Relaxed surfaces of WS4Na (P2)

Miller indices refer to the conventional cell with roughly a = 6.3 Å, b = 5.5 Å, c = 15.3 Å, beta = 90.3°. A slab's termination, or an adsorbate's site, needn't be the most stable one. Unless it was free, the lattice is the bulk crystal's, which may come from another functional.

A (001) slab (4 Na, 16 S and 4 W atoms), relaxed in r2SCAN+rVV10 with the first 5 atoms held:
24
Lattice="5.4726 0 0 0 6.3319 0 0 0 27.3191" pbc="T T F"
S 2.276 4.675 11.677
S 5.166 1.536 12.726
Na 2.411 2.077 12.739
S 2.065 5.619 13.539
S 0.097 6.126 13.811
S 0.059 0.843 7.343
S 2.009 1.382 7.618
S 5.125 5.485 8.52
Na 2.368 5.004 8.626
S 2.209 2.317 9.49
Na 4.937 1.766 9.868
Na 5.007 5.216 11.31
S 0.819 1.563 16.781
S 3.554 3.142 16.777
S 0.815 4.718 16.788
S 3.554 6.31 16.78
W 2.643 1.56 18.348
W 2.643 4.724 18.346
W 5.381 6.308 18.345
W 5.378 3.141 18.351
S 0.818 1.557 19.913
S 3.552 3.143 19.913
S 0.818 4.726 19.914
S 3.555 6.308 19.91

A (001) slab (4 Na, 16 S and 4 W atoms), relaxed in r2SCAN+rVV10:
24
Lattice="5.4726 0 0 0 6.3319 0 0 0 28.8872" pbc="T T F"
Na 4.891 5.409 7.391
S 2.192 4.713 7.68
S 5.213 1.524 8.795
Na 2.443 2.255 9.116
S 2.049 5.576 9.586
S 0.1 6.146 9.928
S 3.573 0.002 12.878
S 0.838 1.586 12.875
S 3.571 3.165 12.873
S 0.835 4.745 12.884
W 5.401 0 14.444
W 2.661 1.584 14.445
W 5.397 3.166 14.444
W 2.661 4.748 14.442
S 0.835 1.587 16.003
S 3.571 3.167 16.014
S 0.838 4.746 16.012
S 3.573 6.33 16.009
S 0.1 0.186 18.959
S 2.049 0.756 19.302
Na 2.443 4.077 19.771
S 5.213 4.808 20.092
S 2.192 1.619 21.207
Na 4.891 0.923 21.497
